Relaxed structures from a DFT study of these cases:
- MoCl5 adsorbed on a full inhibitor layer of aniline (bound by aniline + OH* → C6H6N* + H2O; 2.3 per nm²) on hydroxylated monoclinic ZrO2(-111), with 4.5 bridging OH per nm²
- the reaction MoCl5 → MoCl4* + Cl* at a full inhibitor layer of aniline (bound by aniline + OH* → C6H6N* + H2O; 2.3 per nm²) on hydroxylated monoclinic ZrO2(-111), with 4.5 bridging OH per nm²
- the reaction [C6H6N]* + MoCl5 → Cl* + [C6H6N]MoCl4* at a full inhibitor layer of aniline (bound by aniline + OH* → C6H6N* + H2O; 2.3 per nm²) on hydroxylated monoclinic ZrO2(-111), with 4.5 bridging OH per nm²
- the reaction O-H* + MoCl5 → O-MoCl4* + HCl at a full inhibitor layer of aniline (bound by aniline + OH* → C6H6N* + H2O; 2.3 per nm²) on hydroxylated monoclinic ZrO2(-111), with 4.5 bridging OH per nm²
- MoCl5 adsorbed on a full inhibitor layer of aniline (bound by aniline + OH* → C6H6N* + H2O; 2.3 per nm²), less one molecule per cell, on hydroxylated monoclinic ZrO2(-111), with 4.5 bridging OH per nm²
- the reaction MoCl5 → MoCl4* + Cl* at a full inhibitor layer of aniline (bound by aniline + OH* → C6H6N* + H2O; 2.3 per nm²), less one molecule per cell, on hydroxylated monoclinic ZrO2(-111), with 4.5 bridging OH per nm²
- the reaction O-H* + MoCl5 → O-MoCl4* + HCl at a full inhibitor layer of aniline (bound by aniline + OH* → C6H6N* + H2O; 2.3 per nm²), less one molecule per cell, on hydroxylated monoclinic ZrO2(-111), with 4.5 bridging OH per nm²
- the reaction [C6H6N]* + MoCl5 → Cl* + [C6H6N]MoCl4 at a full inhibitor layer of aniline (bound by aniline + OH* → C6H6N* + H2O; 2.3 per nm²), less one molecule per cell, on hydroxylated monoclinic ZrO2(-111), with 4.5 bridging OH per nm²

They can include metastable forms and reference structures, such as a clean host or a free molecule. Learned potentials proposed many of the starting structures, and made any amorphous part.

A slab (C18Cl4H26MoN3O75Zr36, net moment 1 μB), relaxed in r2SCAN+rVV10 with the first 45 atoms held:
163
Lattice="11.9703 0 0 -4.9808 11.1149 0 0 0 27.5" pbc="T T F"
H 0.136 2.003 6.001
H 6.455 5.707 6.001
H 0.808 9.414 6
H 7.439 2.711 6.131
H 1.79 6.416 6.131
H -3.862 10.115 6.135
O -0.314 2.757 6.399
O 6.005 6.461 6.4
O 0.357 10.167 6.4
O 7.946 3.331 6.665
O 2.297 7.037 6.664
O -3.355 10.739 6.665
O 10.665 0.424 7.316
O 5.014 4.129 7.315
O -0.636 7.834 7.316
O 4.149 0.677 7.63
O 8.146 0.699 7.563
Zr 9.684 2.355 7.648
O -1.501 4.382 7.631
O 2.496 4.404 7.561
Zr 4.033 6.059 7.648
O -3.155 8.109 7.562
O 4.819 8.087 7.63
Zr -1.617 9.764 7.647
Zr 3.741 2.632 8.046
Zr -1.91 6.337 8.046
Zr 4.411 10.042 8.046
Zr 6.226 0.108 8.101
Zr 0.575 3.813 8.1
Zr 6.894 7.518 8.101
O 1.751 2.014 8.175
O 8.07 5.719 8.178
O 2.42 9.424 8.178
Zr 0.501 0.4 8.405
Zr 6.821 4.106 8.405
Zr 1.17 7.811 8.405
O 5.89 2.14 8.743
O 0.24 5.845 8.743
O 6.559 9.55 8.743
O -0.659 2.231 9.026
O 5.661 5.936 9.027
O 0.01 9.641 9.027
O 8.57 3.07 9.241
O 2.919 6.775 9.241
O -2.731 10.48 9.241
O 3.786 3.001 9.983
O -1.856 6.695 9.997
O 4.465 10.423 9.991
O 6.673 0.177 10.303
O 1.028 3.894 10.324
O 7.35 7.592 10.315
O 0.245 0.311 10.542
O 6.566 4.027 10.541
O 0.916 7.721 10.537
Zr 5.555 2.031 10.849
Zr -0.097 5.735 10.859
Zr 6.219 9.445 10.863
O 4.917 7.885 11.049
O 4.248 0.456 11.083
O -1.394 4.171 11.084
Zr 0.407 9.729 11.123
Zr -0.269 2.33 11.164
Zr 6.047 6.038 11.175
Zr 8.613 3.546 11.277
Zr 2.974 7.26 11.254
Zr -2.685 10.929 11.264
O 9.752 1.741 11.416
O 4.082 5.446 11.399
O -1.566 9.124 11.389
Zr 8.435 0.17 11.583
Zr 2.786 3.863 11.59
Zr -2.879 7.56 11.588
O 1.799 1.836 11.883
O 8.113 5.564 11.907
O 2.471 9.283 11.88
O 7.312 1.991 12.045
O 1.653 5.706 12.106
O -4.022 9.378 12.107
O 4.55 2.956 12.41
O -1.08 6.649 12.47
O 5.251 10.39 12.464
O 0.435 10.106 13.142
O -0.201 2.753 13.21
O 6.098 6.499 13.184
O 3.302 7.37 13.429
O 8.955 3.64 13.495
O -2.413 10.967 13.455
O 8.114 0.05 13.683
O 2.42 3.716 13.685
O -3.188 7.464 13.692
Zr 1.546 1.711 14.011
Zr 2.2 9.176 14.04
Zr 7.804 5.471 14.058
O 6.579 3.853 14.336
Zr 2.109 5.772 14.305
O 5.744 1.41 14.431
Zr 7.72 2.04 14.372
Zr 4.574 3.246 14.387
Zr -1.075 7.014 14.424
O 0.931 7.593 14.375
Zr -3.655 9.39 14.381
Zr 5.221 10.725 14.436
O 0.273 0.134 14.519
O 6.36 8.86 14.621
Zr -0.588 10.962 14.619
Zr -1.263 3.616 14.741
O 0.155 5.196 14.731
O 4.159 5.225 14.694
Zr 4.948 7.263 14.772
O 9.785 1.637 14.923
O 3.325 1.671 15.036
O -1.551 9.034 14.987
O -2.339 5.478 15.094
O 3.957 9.205 15.14
O 6.664 6.303 15.722
O 1.068 10.103 15.689
O 0.564 2.598 15.753
N 3.059 6.712 16.242
H 1.579 10.634 16.312
N 7.592 2.232 16.527
H 6.593 5.731 16.502
H 4.955 1.884 16.62
H 3.405 5.83 16.623
N -3.557 8.796 16.672
H -2.55 8.835 16.831
H 8.518 2.3 16.939
C 5.3 2.783 17.107
H 5.783 8.627 17.051
C 6.69 2.989 17.239
C 2.263 7.331 17.249
H 0.873 5.688 17.34
Cl -1.462 3.719 17.395
H 3.443 9.111 17.427
Mo 0.307 1.983 17.47
Cl 2.116 0.454 17.552
H 3.313 3.363 17.637
Cl 10.673 0.338 17.682
C 4.367 3.596 17.744
C 1.125 6.669 17.731
C 7.794 8.491 17.817
C 2.573 8.58 17.792
C 6.378 8.426 17.93
C 7.085 4.021 18.119
H 8.139 4.189 18.294
C 4.776 4.644 18.557
C 0.325 7.237 18.713
C 6.147 4.817 18.758
C 1.765 9.154 18.769
H -2.324 8.339 18.918
C -3.404 8.28 19
H 4.052 5.273 19.061
H -0.532 6.68 19.078
Cl 1.15 3.143 19.247
H 4.704 8.173 19.223
C 5.784 8.2 19.15
C 0.635 8.492 19.231
H 2.027 10.127 19.171
H 6.498 5.593 19.427
H 0.015 8.942 19.998
C 7.96 8.053 20.212
C 6.563 8.019 20.297
H -3.409 7.913 21.101
H 6.083 7.851 21.253

A slab (C18Cl5H27MoN3O75Zr36, net moment 1 μB), relaxed in r2SCAN+rVV10 with the first 45 atoms held:
165
Lattice="11.9703 0 0 -4.9808 11.1149 0 0 0 27.5" pbc="T T F"
H 0.136 2.003 6.001
H 6.455 5.707 6.001
H 0.808 9.414 6
H 7.439 2.711 6.131
H 1.79 6.416 6.131
H -3.862 10.115 6.135
O -0.314 2.757 6.399
O 6.005 6.461 6.4
O 0.357 10.167 6.4
O 7.946 3.331 6.665
O 2.297 7.037 6.664
O -3.355 10.739 6.665
O 10.665 0.424 7.316
O 5.014 4.129 7.315
O -0.636 7.834 7.316
O 4.149 0.677 7.63
O 8.146 0.699 7.563
Zr 9.684 2.355 7.648
O -1.501 4.382 7.631
O 2.496 4.404 7.561
Zr 4.033 6.059 7.648
O -3.155 8.109 7.562
O 4.819 8.087 7.63
Zr -1.617 9.764 7.647
Zr 3.741 2.632 8.046
Zr -1.91 6.337 8.046
Zr 4.411 10.042 8.046
Zr 6.226 0.108 8.101
Zr 0.575 3.813 8.1
Zr 6.894 7.518 8.101
O 1.751 2.014 8.175
O 8.07 5.719 8.178
O 2.42 9.424 8.178
Zr 0.501 0.4 8.405
Zr 6.821 4.106 8.405
Zr 1.17 7.811 8.405
O 5.89 2.14 8.743
O 0.24 5.845 8.743
O 6.559 9.55 8.743
O -0.659 2.231 9.026
O 5.661 5.936 9.027
O 0.01 9.641 9.027
O 8.57 3.07 9.241
O 2.919 6.775 9.241
O -2.731 10.48 9.241
O 3.798 3.038 9.981
O -1.853 6.722 9.994
O 4.471 10.422 9.996
O 6.682 0.171 10.308
O 1.024 3.893 10.3
O 7.357 7.609 10.319
O 0.251 0.309 10.544
O 6.564 4.024 10.538
O 0.916 7.732 10.544
Zr 5.551 2.038 10.858
Zr -0.102 5.739 10.871
Zr 6.212 9.441 10.863
O 4.245 0.473 11.022
O -1.408 4.17 11.047
O 4.907 7.879 11.025
Zr -0.262 2.326 11.124
Zr 6.057 6.039 11.129
Zr 0.407 9.742 11.146
Zr 8.614 3.531 11.265
Zr 2.959 7.25 11.283
Zr -2.671 10.974 11.255
O 9.757 1.717 11.421
O 4.108 5.451 11.444
O -1.558 9.156 11.419
Zr 8.429 0.151 11.601
Zr 2.776 3.883 11.58
Zr -2.847 7.558 11.598
O 1.806 1.885 11.873
O 8.118 5.563 11.884
O 2.466 9.267 11.914
O 7.296 1.969 12.055
O 1.639 5.694 12.074
O -3.989 9.397 12.12
O 4.529 2.937 12.443
O -1.093 6.652 12.485
O 5.221 10.312 12.48
O -0.169 2.836 13.124
O 6.157 6.62 13.123
O 0.494 10.262 13.15
O 8.934 3.586 13.419
O -2.342 11.104 13.435
O 3.257 7.326 13.483
O 8.135 0.062 13.722
O 2.477 3.8 13.704
O -3.205 7.443 13.715
Zr 1.55 1.787 14.036
Zr 7.862 5.453 14.027
Zr 2.193 9.179 14.073
O 0.243 0.21 14.223
O 6.536 3.921 14.217
Zr -3.566 9.48 14.246
Zr 7.704 2.063 14.358
Zr 4.562 3.348 14.408
Zr 2.041 5.76 14.425
Zr 5.247 10.729 14.45
Zr -1.118 7.012 14.493
O 0.921 7.595 14.492
O 5.746 1.512 14.593
Zr -1.25 3.553 14.621
O 0.092 5.19 14.636
Zr 5.105 7.303 14.649
O -1.506 9.061 14.709
Zr -0.593 11.024 14.674
O 6.505 8.94 14.771
O 9.811 1.625 14.941
O 4.165 5.398 14.953
O 3.327 1.796 15.107
O -2.342 5.328 15.059
O 4.008 9.116 15.08
O 0.415 2.633 15.702
O 6.731 6.328 15.694
O 1.076 10.1 15.692
H 0.923 3.157 16.333
N 7.853 2.696 16.412
H 6.584 5.665 16.385
H 0.853 9.621 16.508
N 2.157 5.598 16.637
Cl -2.944 10.694 16.609
H 5.245 2.293 16.805
H 8.804 2.687 16.761
H 3.149 5.666 16.848
H -0.444 5.013 16.967
Cl -2.217 7.329 17.055
C 7.039 3.385 17.284
C 5.655 3.128 17.366
H 9.57 1.079 17.819
C 1.462 5.546 17.812
C 9.684 0.007 17.904
H 11.825 0.121 17.937
C 0.1 5.187 17.885
H 2.583 10.754 17.931
C 3.572 10.314 17.976
C 5.982 10.586 17.969
C 7.569 4.368 18.146
H 8.618 4.625 18.054
C 4.997 8.378 18.142
C 3.73 8.936 18.095
C 6.151 9.196 18.114
H 7.317 7.604 18.168
H 2.853 8.299 18.155
C 4.865 3.774 18.312
H 5.127 7.305 18.268
N 7.388 8.615 18.282
H 3.816 3.508 18.395
Cl -0.354 9.722 18.46
Mo -2.709 9.156 18.61
C 2.118 5.84 19.037
H 3.16 6.132 18.998
H -1.595 4.846 19.136
C 6.777 4.998 19.093
C -0.548 5.116 19.099
C 5.418 4.701 19.188
H 7.23 5.716 19.771
Cl -3.253 10.976 19.897
H 4.815 5.157 19.963
C 1.46 5.781 20.246
C 0.116 5.411 20.292
Cl -2.379 7.743 20.378
H -0.409 5.359 21.236
H 1.987 6.029 21.159

A slab (C18Cl5H27MoN3O75Zr36, net moment 1 μB), relaxed in r2SCAN+rVV10 with the first 45 atoms held:
165
Lattice="11.9703 0 0 -4.9808 11.1149 0 0 0 27.5" pbc="T T F"
H 0.136 2.003 6.001
H 6.455 5.707 6.001
H 0.808 9.414 6
H 7.439 2.711 6.131
H 1.79 6.416 6.131
H -3.862 10.115 6.135
O -0.314 2.757 6.399
O 6.005 6.461 6.4
O 0.357 10.167 6.4
O 7.946 3.331 6.665
O 2.297 7.037 6.664
O -3.355 10.739 6.665
O 10.665 0.424 7.316
O 5.014 4.129 7.315
O -0.636 7.834 7.316
O 4.149 0.677 7.63
O 8.146 0.699 7.563
Zr 9.684 2.355 7.648
O -1.501 4.382 7.631
O 2.496 4.404 7.561
Zr 4.033 6.059 7.648
O -3.155 8.109 7.562
O 4.819 8.087 7.63
Zr -1.617 9.764 7.647
Zr 3.741 2.632 8.046
Zr -1.91 6.337 8.046
Zr 4.411 10.042 8.046
Zr 6.226 0.108 8.101
Zr 0.575 3.813 8.1
Zr 6.894 7.518 8.101
O 1.751 2.014 8.175
O 8.07 5.719 8.178
O 2.42 9.424 8.178
Zr 0.501 0.4 8.405
Zr 6.821 4.106 8.405
Zr 1.17 7.811 8.405
O 5.89 2.14 8.743
O 0.24 5.845 8.743
O 6.559 9.55 8.743
O -0.659 2.231 9.026
O 5.661 5.936 9.027
O 0.01 9.641 9.027
O 8.57 3.07 9.241
O 2.919 6.775 9.241
O -2.731 10.48 9.241
O 3.799 3.032 9.982
O -1.849 6.721 9.992
O 4.473 10.435 9.984
O 6.675 0.178 10.31
O 1.026 3.891 10.3
O 7.356 7.602 10.31
O 0.25 0.311 10.545
O 6.567 4.025 10.538
O 0.911 7.73 10.543
Zr 5.554 2.038 10.856
Zr -0.094 5.736 10.862
Zr 6.211 9.44 10.85
O 4.245 0.472 11.035
O -1.407 4.175 11.043
O 4.908 7.874 11.012
Zr -0.263 2.326 11.139
Zr 6.056 6.036 11.127
Zr 0.399 9.746 11.166
Zr 8.618 3.539 11.268
Zr 2.96 7.25 11.271
Zr -2.672 10.978 11.266
O 9.759 1.724 11.435
O 4.109 5.447 11.44
O -1.562 9.156 11.429
Zr 8.422 0.159 11.582
Zr 2.776 3.879 11.58
Zr -2.856 7.561 11.581
O 1.805 1.885 11.877
O 8.123 5.565 11.889
O 2.461 9.272 11.888
O 7.298 1.984 12.061
O 1.643 5.693 12.069
O -3.988 9.392 12.096
O 4.539 2.934 12.442
O 5.18 10.281 12.442
O -1.082 6.669 12.479
O -0.174 2.875 13.134
O 6.167 6.613 13.12
O 0.468 10.221 13.187
O 8.946 3.619 13.444
O 3.267 7.329 13.468
O -2.321 11.102 13.469
O 8.133 0.061 13.694
O 2.479 3.78 13.695
O -3.188 7.465 13.696
O 0.212 0.216 14.023
Zr 1.547 1.788 14.041
Zr 7.859 5.465 14.04
Zr 2.217 9.174 14.044
O 6.549 3.915 14.247
Zr -3.586 9.487 14.225
Zr 7.715 2.063 14.369
Zr 4.564 3.325 14.401
Zr 2.048 5.757 14.412
Zr 5.241 10.73 14.392
Zr -1.11 7.021 14.454
O 0.924 7.604 14.5
O 5.748 1.514 14.632
Zr -1.25 3.589 14.641
O 0.073 5.215 14.606
Zr 5.094 7.297 14.637
O 6.483 8.94 14.706
O -1.564 9.094 14.85
Zr -0.579 11.01 14.775
O 9.811 1.603 14.915
O 4.176 5.374 14.91
O -2.347 5.41 15.106
O 4.015 9.118 15.103
O 3.314 1.777 15.153
O 0.381 2.624 15.665
O 6.707 6.336 15.69
O 1.23 10.122 15.656
N 7.939 2.688 16.42
H 6.559 5.688 16.393
H 0.762 2.882 16.517
H 1.099 9.677 16.5
N 2.144 5.445 16.562
Cl -3.83 10.825 16.609
H 8.881 2.526 16.76
H 3.039 5.005 16.752
H 5.305 2.574 16.887
Cl -2.733 7.735 17.143
H 0.011 6.87 17.22
C 7.227 3.451 17.321
C 5.825 3.361 17.431
C 1.235 5.128 17.541
Cl -0.823 10.566 17.624
C 0.113 5.942 17.778
H 8.965 4.452 18.094
H 2.206 3.292 18.166
C 7.888 4.353 18.18
H 2.74 8.236 18.212
C 1.371 3.966 18.34
C 3.535 8.964 18.345
H 2.229 10.682 18.291
C 5.138 4.126 18.37
H 5.071 7.465 18.442
C 3.249 10.328 18.386
H 4.07 3.998 18.485
C 4.84 8.526 18.469
C 9.265 0.13 18.553
H 9.038 1.189 18.6
C 5.894 9.449 18.649
Mo -2.965 9.644 18.556
H 7.167 7.947 18.746
C 5.598 10.825 18.675
H 11.374 0.429 18.807
C -0.798 5.629 18.772
N 7.177 8.967 18.791
H -1.638 6.288 18.94
C 7.195 5.108 19.111
C 5.808 5.006 19.213
C 0.452 3.666 19.336
C -0.637 4.497 19.565
Cl 1.781 0.473 19.765
H 7.746 5.772 19.77
H 0.595 2.778 19.937
H 5.263 5.566 19.963
Cl -1.931 8.574 20.291
H -1.344 4.274 20.354

A slab (C12Cl5H22MoN2O76Zr36, net moment 1 μB), relaxed in r2SCAN+rVV10 with the first 45 atoms held:
154
Lattice="11.9703 0 0 -4.9808 11.1149 0 0 0 27.5" pbc="T T F"
H 0.136 2.003 6.001
H 6.455 5.707 6.001
H 0.808 9.414 6
H 7.439 2.711 6.131
H 1.79 6.416 6.131
H -3.862 10.115 6.135
O -0.314 2.757 6.399
O 6.005 6.461 6.4
O 0.357 10.167 6.4
O 7.946 3.331 6.665
O 2.297 7.037 6.664
O -3.355 10.739 6.665
O 10.665 0.424 7.316
O 5.014 4.129 7.315
O -0.636 7.834 7.316
O 4.149 0.677 7.63
O 8.146 0.699 7.563
Zr 9.684 2.355 7.648
O -1.501 4.382 7.631
O 2.496 4.404 7.561
Zr 4.033 6.059 7.648
O -3.155 8.109 7.562
O 4.819 8.087 7.63
Zr -1.617 9.764 7.647
Zr 3.741 2.632 8.046
Zr -1.91 6.337 8.046
Zr 4.411 10.042 8.046
Zr 6.226 0.108 8.101
Zr 0.575 3.813 8.1
Zr 6.894 7.518 8.101
O 1.751 2.014 8.175
O 8.07 5.719 8.178
O 2.42 9.424 8.178
Zr 0.501 0.4 8.405
Zr 6.821 4.106 8.405
Zr 1.17 7.811 8.405
O 5.89 2.14 8.743
O 0.24 5.845 8.743
O 6.559 9.55 8.743
O -0.659 2.231 9.026
O 5.661 5.936 9.027
O 0.01 9.641 9.027
O 8.57 3.07 9.241
O 2.919 6.775 9.241
O -2.731 10.48 9.241
O 3.793 3.014 9.989
O -1.847 6.729 9.987
O 4.464 10.42 9.991
O 6.681 0.184 10.31
O 1.03 3.881 10.306
O 7.344 7.603 10.316
O 0.252 0.314 10.538
O 6.564 4.022 10.543
O 0.917 7.726 10.542
Zr 5.549 2.036 10.86
Zr -0.097 5.74 10.869
Zr 6.209 9.449 10.876
O 4.245 0.468 11.048
O -1.402 4.177 11.044
Zr -0.259 2.321 11.119
O 4.914 7.878 11.073
Zr 0.414 9.735 11.123
Zr 6.054 6.044 11.164
Zr 8.618 3.553 11.252
Zr 2.968 7.239 11.28
Zr -2.679 10.951 11.266
O 9.747 1.747 11.404
O 4.097 5.434 11.42
O -1.549 9.147 11.42
Zr 8.45 0.162 11.594
Zr 2.78 3.863 11.593
Zr -2.862 7.571 11.582
O 1.808 1.854 11.898
O 8.124 5.583 11.866
O 2.472 9.269 11.896
O 7.302 1.986 12.081
O 1.653 5.683 12.072
O -4.004 9.392 12.098
O 4.54 2.938 12.458
O -1.107 6.64 12.47
O 5.232 10.395 12.462
O -0.179 2.797 13.121
O 0.464 10.218 13.133
O 6.115 6.483 13.188
O 8.932 3.649 13.427
O 3.292 7.318 13.488
O -2.386 11.02 13.461
O 8.107 0.064 13.706
O 2.465 3.748 13.722
O -3.163 7.468 13.702
Zr 7.858 5.463 14.018
Zr 2.194 9.163 14.04
Zr 1.531 1.754 14.052
Zr 7.68 2.066 14.312
O 6.551 3.876 14.287
O 0.878 7.607 14.288
Zr -3.648 9.442 14.34
O 0.255 0.182 14.392
Zr 4.544 3.311 14.433
Zr 2.076 5.764 14.38
O 0.102 5.175 14.546
Zr -1.097 7.017 14.459
O 6.364 8.901 14.524
Zr 5.186 10.731 14.487
O 5.739 1.465 14.567
Zr -1.245 3.589 14.595
Zr -0.592 10.967 14.629
Zr 5.075 7.297 14.772
O 9.698 1.712 14.916
O 4.131 5.31 14.958
O -1.606 9.091 15.024
O 3.297 1.685 15.141
O -2.337 5.403 15.146
O 3.944 9.15 15.091
O 6.843 6.313 15.629
O 0.346 2.635 15.709
O 1.06 10.077 15.681
H 0.091 1.926 16.322
N 2.167 6.305 16.496
H 1.012 9.543 16.489
H 5.119 2.008 16.61
N 7.67 2.586 16.593
H 7.06 6.412 16.56
O -3.861 9.253 16.552
H -0.397 5.796 16.669
H 3.099 6.369 16.893
H -2.951 9.359 16.878
H 8.609 2.715 16.967
Cl 10.642 0.052 17.095
C -0.113 6.726 17.146
C 5.37 2.864 17.218
C 1.265 7.024 17.234
C 6.755 3.167 17.384
Cl 5.182 7.769 17.463
H -2.104 7.204 17.743
H 3.355 3.258 17.796
C -1.06 7.486 17.813
C 4.397 3.527 17.931
C 1.642 8.094 18.078
H 2.693 8.337 18.185
Mo 6.925 9.421 18.254
C 7.099 4.114 18.392
H 8.146 4.346 18.563
C -0.681 8.568 18.601
C 0.68 8.844 18.741
C 4.761 4.516 18.853
Cl -3.433 11.027 18.872
C 6.116 4.777 19.092
H -1.424 9.156 19.125
Cl 8.001 7.665 19.315
H 4.002 5.055 19.405
H 1 9.663 19.375
H 6.394 5.529 19.818
Cl 5.585 9.877 20.063

A slab (C12Cl5H22MoN2O76Zr36, net moment 1 μB), relaxed in r2SCAN+rVV10 with the first 45 atoms held:
154
Lattice="11.9703 0 0 -4.9808 11.1149 0 0 0 27.5" pbc="T T F"
H 0.136 2.003 6.001
H 6.455 5.707 6.001
H 0.808 9.414 6
H 7.439 2.711 6.131
H 1.79 6.416 6.131
H -3.862 10.115 6.135
O -0.314 2.757 6.399
O 6.005 6.461 6.4
O 0.357 10.167 6.4
O 7.946 3.331 6.665
O 2.297 7.037 6.664
O -3.355 10.739 6.665
O 10.665 0.424 7.316
O 5.014 4.129 7.315
O -0.636 7.834 7.316
O 4.149 0.677 7.63
O 8.146 0.699 7.563
Zr 9.684 2.355 7.648
O -1.501 4.382 7.631
O 2.496 4.404 7.561
Zr 4.033 6.059 7.648
O -3.155 8.109 7.562
O 4.819 8.087 7.63
Zr -1.617 9.764 7.647
Zr 3.741 2.632 8.046
Zr -1.91 6.337 8.046
Zr 4.411 10.042 8.046
Zr 6.226 0.108 8.101
Zr 0.575 3.813 8.1
Zr 6.894 7.518 8.101
O 1.751 2.014 8.175
O 8.07 5.719 8.178
O 2.42 9.424 8.178
Zr 0.501 0.4 8.405
Zr 6.821 4.106 8.405
Zr 1.17 7.811 8.405
O 5.89 2.14 8.743
O 0.24 5.845 8.743
O 6.559 9.55 8.743
O -0.659 2.231 9.026
O 5.661 5.936 9.027
O 0.01 9.641 9.027
O 8.57 3.07 9.241
O 2.919 6.775 9.241
O -2.731 10.48 9.241
O 3.792 3.016 9.983
O -1.855 6.713 9.992
O 4.462 10.409 9.995
O 6.678 0.175 10.308
O 1.022 3.892 10.31
O 7.353 7.594 10.319
O 0.25 0.31 10.539
O 6.561 4.018 10.536
O 0.919 7.732 10.544
Zr 5.557 2.029 10.853
Zr -0.112 5.747 10.879
Zr 6.223 9.441 10.856
O 4.245 0.471 11.051
Zr -0.269 2.328 11.131
O -1.405 4.167 11.067
Zr 6.061 6.027 11.134
O 4.922 7.881 11.074
Zr 0.407 9.742 11.165
Zr 8.611 3.526 11.268
Zr 2.965 7.252 11.264
Zr -2.674 10.96 11.262
O 9.742 1.728 11.394
O 4.094 5.443 11.413
O -1.554 9.152 11.417
Zr 8.425 0.165 11.599
Zr 2.772 3.87 11.57
Zr -2.84 7.554 11.602
O 1.788 1.87 11.884
O 8.12 5.547 11.891
O 2.481 9.269 11.901
O 7.289 1.974 12.068
O 1.648 5.699 12.083
O -3.991 9.393 12.101
O 4.541 2.947 12.437
O -1.091 6.648 12.475
O 5.257 10.401 12.452
O -0.215 2.758 13.159
O 6.105 6.466 13.152
O 0.499 10.242 13.168
O 8.935 3.579 13.458
O 3.276 7.326 13.47
O -2.395 11.084 13.461
O 8.131 0.05 13.717
O 2.446 3.775 13.683
O -3.208 7.412 13.695
Zr 1.511 1.757 14.044
Zr 7.867 5.436 14.036
Zr 2.183 9.178 14.059
O 6.551 3.902 14.311
Zr 2.038 5.748 14.339
Zr -3.571 9.436 14.284
Zr 7.706 2.054 14.42
Zr 4.551 3.316 14.389
O 0.924 7.578 14.402
Zr 5.233 10.676 14.421
Zr -1.119 7.011 14.52
O 6.385 8.862 14.484
O 0.297 0.134 14.569
O 5.729 1.518 14.643
O 0.092 5.145 14.593
Zr 5.063 7.273 14.637
Zr -1.273 3.554 14.674
O -1.521 9.064 14.698
Zr -0.606 11.028 14.728
O 9.824 1.57 14.952
O 4.08 5.343 14.986
O 3.288 1.795 15.074
O -2.36 5.368 15.11
O 3.978 9.108 15.157
O 0.388 2.644 15.73
O 6.767 6.43 15.717
O 1.118 10.076 15.684
H 7.715 7.872 16.297
O -3.639 8.641 16.31
H 0.232 1.963 16.396
N 7.929 2.529 16.501
H 5.769 4.153 16.485
H 0.926 9.641 16.522
H 2.554 3.54 16.587
H 6.774 5.958 16.565
N 1.902 6.098 16.618
H 8.742 2.02 16.831
H 1.511 7.005 16.871
Cl -0.995 7.337 17.185
Cl -1.525 10.869 17.194
C 6.131 3.882 17.469
C 7.262 3.055 17.591
C 2.38 3.952 17.571
C 2.01 5.321 17.699
Mo -2.827 8.91 18.119
H 4.689 5.121 18.448
H 2.758 2.103 18.558
C 5.531 4.453 18.584
C 2.478 3.143 18.676
Cl 7.878 7.059 18.802
Cl -4.429 10.436 18.761
C 7.724 2.796 18.897
H 8.591 2.156 19.026
C 1.744 5.829 19.009
H 1.431 6.862 19.114
C 6.006 4.191 19.86
C 7.104 3.345 20.004
C 2.234 3.667 19.951
Cl -1.478 8.928 19.983
C 1.866 5.012 20.106
H 5.548 4.655 20.724
H 2.322 3.027 20.82
H 7.494 3.129 20.991
H 1.664 5.406 21.094
